Relaxed point defects in Ti2CBi (P63/mmc)

Each is one defect in a periodic cell, named by the atoms that it adds and removes. Nearby atoms may have rearranged, and its site needn't be the most stable one. Unless it was free, the lattice is the bulk crystal's, which may come from another functional.

One interstitial He atom (Bi14C14HeTi28, net moment 1.4 μB), relaxed in r2SCAN with the lattice free:
57
Lattice="6.5895 5.7067 0 1.6474 -8.5601 0 0 0 -13.6978" pbc="T T T"
Ti 1.642 -4.768 -12.681
Ti 4.956 -4.754 -12.681
Ti 3.287 -1.891 -12.681
Ti 6.545 -1.876 -12.729
Ti 1.693 0.976 -12.729
Ti 4.942 0.951 -12.687
Ti 6.589 3.753 -12.729
He 0 0 -11.648
Bi 3.295 -3.804 -10.275
Bi 4.985 -0.956 -10.27
Bi 3.269 1.868 -10.27
Bi 6.573 1.942 -10.27
Bi 1.634 -6.541 -10.156
Bi 6.495 -3.875 -10.156
Bi 1.756 -0.998 -10.156
Ti 6.591 -1.911 -7.861
Ti 1.639 0.954 -7.861
Ti 4.942 0.951 -7.858
Ti 6.596 3.81 -7.861
Ti 1.646 -4.755 -7.847
Ti 4.943 -4.757 -7.847
Ti 3.296 -1.901 -7.847
C 3.289 -5.71 -6.817
C 4.948 -2.857 -6.817
C 1.648 -2.847 -6.817
C 0 0 -6.82
C 3.296 0.001 -6.826
C 6.588 0 -6.826
C 4.943 2.852 -6.826
Ti 1.642 -6.66 -5.784
Ti 3.295 -3.804 -5.779
Ti 6.594 -3.808 -5.784
Ti 1.649 -0.945 -5.784
Ti 4.947 -0.95 -5.784
Ti 3.294 1.898 -5.784
Ti 6.586 1.906 -5.784
Bi 1.648 -4.756 -3.426
Bi 4.942 -4.755 -3.426
Bi 3.294 -1.902 -3.426
Bi 6.59 -1.901 -3.428
Bi 1.648 0.95 -3.428
Bi 4.942 0.951 -3.431
Bi 6.588 3.805 -3.428
Ti 1.651 -6.652 -1.07
Ti 3.295 -3.804 -1.05
Ti 6.583 -3.805 -1.07
Ti 1.651 -0.957 -1.07
Ti 4.924 -0.946 -1.067
Ti 3.308 1.915 -1.067
Ti 6.594 1.884 -1.067
C 0 0 -0.125
C 3.298 -5.695 -0.019
C 1.656 -2.862 -0.019
C 4.93 -2.856 -0.019
C 3.299 0.003 -0.027
C 6.585 0.002 -0.027
C 4.942 2.849 -0.027
